Relaxed surfaces of WBeO4 (P6422)

Miller indices refer to the conventional cell with roughly a = 5.3 Å, c = 11.7 Å. A slab's termination, or an adsorbate's site, needn't be the most stable one. Unless it was free, the lattice is the bulk crystal's, which may come from another functional.

A (11-24) slab (18 Be, 72 O and 18 W atoms), relaxed in r2SCAN with the first 44 atoms held:
108
Lattice="9.2228 0 0 0 15.8781 0 0 0 28.7175" pbc="T T F"
W 6.917 3.145 11.726
Be 6.917 11.084 11.726
O 8.197 6.868 11.932
O 8.307 14.831 12.039
O 3.696 0.854 12.729
O 3.586 8.817 12.836
Be 2.306 4.601 13.042
W 2.306 12.54 13.042
O 0.916 0.342 13.295
O 1.025 8.39 13.308
O 7.282 10.928 13.294
O 7.282 2.971 13.448
O 1.941 3.056 13.355
O 1.025 5.509 13.434
W 0 6.95 13.371
O 1.941 10.843 13.388
O 0.916 13.557 13.448
Be 0 14.889 13.371
W 2.306 1.359 13.7
Be 2.306 9.298 13.7
O 3.586 5.082 13.906
O 3.696 13.045 14.014
O 8.307 14.946 14.704
O 8.197 7.031 14.811
Be 6.917 2.815 15.017
W 6.917 10.754 15.017
O 6.553 1.27 15.329
W 4.611 5.164 15.346
O 5.637 6.605 15.283
O 2.67 9.142 15.269
Be 4.611 13.103 15.346
O 5.527 14.434 15.27
O 2.67 1.185 15.423
O 5.637 3.723 15.409
O 6.553 9.058 15.363
O 5.527 11.771 15.422
Be 6.917 7.513 15.675
W 6.917 15.452 15.675
O 8.197 3.296 15.881
O 8.307 11.26 15.988
O 3.696 13.161 16.679
O 3.586 5.246 16.786
Be 2.306 1.029 16.992
W 2.306 8.968 16.992
O 2.81 0.525 7.396
O 8.136 10.547 8.015
W 2.342 0.227 9.005
O 3.82 4.29 8.989
O 2.117 14.331 9.247
O 2.086 6.573 9.251
O 0.901 8.957 9.318
O 0.819 1.139 9.383
O 1.001 3.795 9.381
Be 2.121 8.083 9.419
W 9.139 10.479 9.39
O 1.014 11.905 9.413
O 7.397 14.435 9.392
Be 0.282 2.491 9.757
W 2.407 4.865 9.753
Be 1.936 13.001 9.925
O 3.462 8.716 9.961
O 3.617 0.827 10.091
O 8.3 2.633 10.74
O 8.124 10.475 10.859
W 6.926 14.303 11.032
Be 4.586 0.754 11.345
O 5.552 10.195 11.341
O 2.65 12.733 11.302
O 5.527 2.159 11.357
O 6.546 4.869 11.4
O 5.619 7.326 11.386
W 4.555 8.765 11.366
O 6.561 12.586 11.408
O 5.514 15.368 11.372
O 2.676 4.829 11.514
Be 6.791 6.365 11.496
Be 2.18 5.749 17.221
O 7.287 7.285 17.204
O 1.008 4.787 17.332
O 1.935 7.244 17.317
O 0.903 12.623 17.345
O 1.95 15.406 17.309
O 0.94 1.918 17.376
W 9.166 3.349 17.352
O 0.915 9.955 17.36
Be 9.198 11.36 17.373
O 7.261 15.259 17.416
W 2.315 13.688 17.685
O 3.513 1.638 17.858
O 3.689 9.481 17.978
O 8.229 11.286 18.626
O 8.073 3.398 18.757
Be 6.548 14.991 18.792
W 7.018 7.248 18.964
Be 4.894 9.622 18.961
O 5.625 0.208 19.304
W 4.527 1.634 19.327
Be 6.732 4.03 19.298
O 5.613 8.318 19.336
O 5.431 10.974 19.334
O 2.786 13.556 19.326
O 5.512 3.156 19.399
O 6.698 5.54 19.466
O 6.729 13.661 19.47
O 8.431 7.823 19.728
W 6.953 11.887 19.713
O 3.525 1.566 20.702
O 7.422 11.588 21.322

A (10-12) slab (9 Be, 36 O and 9 W atoms), relaxed in r2SCAN with the first 20 atoms held:
54
Lattice="5.3248 0 0 0 14.9586 0 0 0 26.6657" pbc="T T F"
O 3.675 12.539 11.142
O 1.013 9.344 11.893
O 3.612 1.868 12.034
W 1.331 5.007 12.728
Be 3.994 12.487 12.728
O 5.261 13.449 13.018
O 2.726 6.04 13.074
O 1.713 3.342 13.189
O 4.312 10.96 13.158
Be 2.662 2.04 13.333
W 0 9.52 13.333
O 1.713 0.739 13.476
O 4.312 8.079 13.507
O 5.261 5.591 13.648
O 2.726 12.999 13.592
Be 3.994 6.553 13.938
W 1.331 14.032 13.938
O 3.612 2.213 14.631
O 1.013 9.696 14.773
O 3.675 6.501 15.523
O 3.743 7.973 7.396
O 3.661 12.171 8.334
W 3.758 7.943 9.101
Be 1.254 0.333 9.523
O 2.319 1.5 9.498
O 1.646 13.876 9.519
O 4.25 6.261 9.652
O 2.127 8.33 9.716
O 4.926 9.144 9.703
W 2.646 12.343 9.694
O 5.138 0.853 9.803
O 4.287 3.62 9.87
O 1.607 10.917 9.868
Be 4.945 5.044 10.088
Be 1.088 9.439 10.239
W 3.844 1.958 10.29
O 0.899 5.007 10.99
O 0.899 14.033 15.676
W 3.844 2.123 16.376
Be 1.088 9.6 16.427
Be 4.945 13.996 16.577
O 4.287 0.461 16.796
O 1.607 8.123 16.798
O 5.138 3.228 16.863
O 2.127 10.709 16.95
W 2.646 6.697 16.971
O 4.926 9.896 16.963
O 4.25 12.779 17.014
Be 1.254 3.747 17.143
O 1.646 5.164 17.147
O 2.319 2.581 17.168
W 3.758 11.096 17.564
O 3.661 6.869 18.332
O 3.743 11.067 19.269

A (10-11) slab (18 Be, 72 O and 18 W atoms), relaxed in r2SCAN with the first 38 atoms held:
108
Lattice="10.6496 0 0 2.6624 12.6477 0 0 0 27.6219" pbc="T T F"
Be 5.325 7.457 11.664
Be 10.65 7.457 11.664
O 4.375 6.251 12.175
O 9.7 6.251 12.175
Be 1.331 2.961 12.38
Be 6.656 2.961 12.38
O 2.599 3.966 12.382
O 7.924 3.966 12.382
O 6.338 12.359 12.482
O 11.663 12.359 12.482
O 6.274 7.995 12.858
O 11.599 7.995 12.858
O 5.388 3.7 13.06
O 10.713 3.7 13.06
W 3.994 4.789 13.095
W 9.318 4.789 13.095
O 1.649 1.622 13.23
O 6.974 1.622 13.23
W 2.662 0.293 13.811
W 7.987 0.293 13.811
O 4.312 11.611 14.392
O 9.637 11.611 14.392
W 6.656 8.444 14.527
W 11.981 8.444 14.527
O 2.726 9.533 14.561
O 8.05 9.533 14.561
O 3.612 5.238 14.764
O 8.937 5.238 14.764
O 3.675 0.875 15.14
O 9 0.875 15.14
O 5.261 9.267 15.24
O 10.586 9.267 15.24
Be 3.994 10.272 15.242
Be 9.318 10.272 15.242
O 1.713 6.982 15.447
O 7.038 6.982 15.447
Be 2.662 5.776 15.958
Be 7.987 5.776 15.958
O 6.295 7.703 7.638
O 1.654 7.604 7.732
Be 2.644 8.66 7.9
O 6.375 1.528 8.237
O 0.877 1.65 8.197
O 9.993 5.797 8.32
O 4.461 5.707 8.399
O 7.431 5.173 8.472
O 3.542 9.585 8.529
O 9.089 9.688 8.531
Be 8.864 4.69 8.607
Be 3.57 4.485 8.666
O 2.03 4.853 8.651
W 6.115 6.389 8.712
W 11.627 6.263 8.785
O 4.1 3.142 8.996
O 9.387 3.375 9.095
W 5.326 1.905 9.534
W 10.549 2.038 9.546
O 4.482 0.432 10.072
O 9.7 0.565 10.078
W 9.254 10.081 10.194
W 3.897 10.123 10.268
O 5.183 11.303 10.345
O 10.531 11.323 10.349
O 11.641 6.793 10.444
O 6.155 7.011 10.376
O 0.962 2.614 10.858
O 6.293 2.587 10.869
O 7.699 10.657 10.888
O 2.421 10.8 10.915
Be 11.853 11.974 10.927
O 9.805 8.594 11.034
Be 6.665 11.858 10.956
O 4.322 8.702 11.211
O 10.34 2.819 16.448
O 7.05 4.588 16.472
Be 9.326 1.528 16.604
O 1.81 4.611 16.565
Be 3.904 1.231 16.731
O 3.594 10.692 16.736
O 8.848 10.596 16.752
O 5.069 2.322 16.897
O 2.414 1.888 17.186
O 8.981 6.332 17.185
O 3.588 6.407 17.176
O 7.967 1.962 17.297
W 1.192 3.147 17.317
W 6.606 3.118 17.418
O 10.265 0.592 17.541
O 6.776 12.478 17.52
W 7.678 11.021 18.031
W 2.689 11.565 18.005
O 11.764 10.694 18.298
O 6.625 9.548 18.421
Be 11.522 9.246 18.497
O 2.177 8.364 18.627
O 10.166 8.507 18.58
W 3.342 7.04 18.782
W 9.251 6.997 18.776
O 0.921 3.656 19.039
O 6.455 3.617 19.054
Be 6.37 8.235 19.126
O 4.938 7.596 19.392
O 8.58 11.396 19.431
O 3.63 11.567 19.435
O 7.659 7.362 19.502
Be 11.667 5.071 19.598
O 2.424 5.804 19.714
O 10.338 5.907 19.704
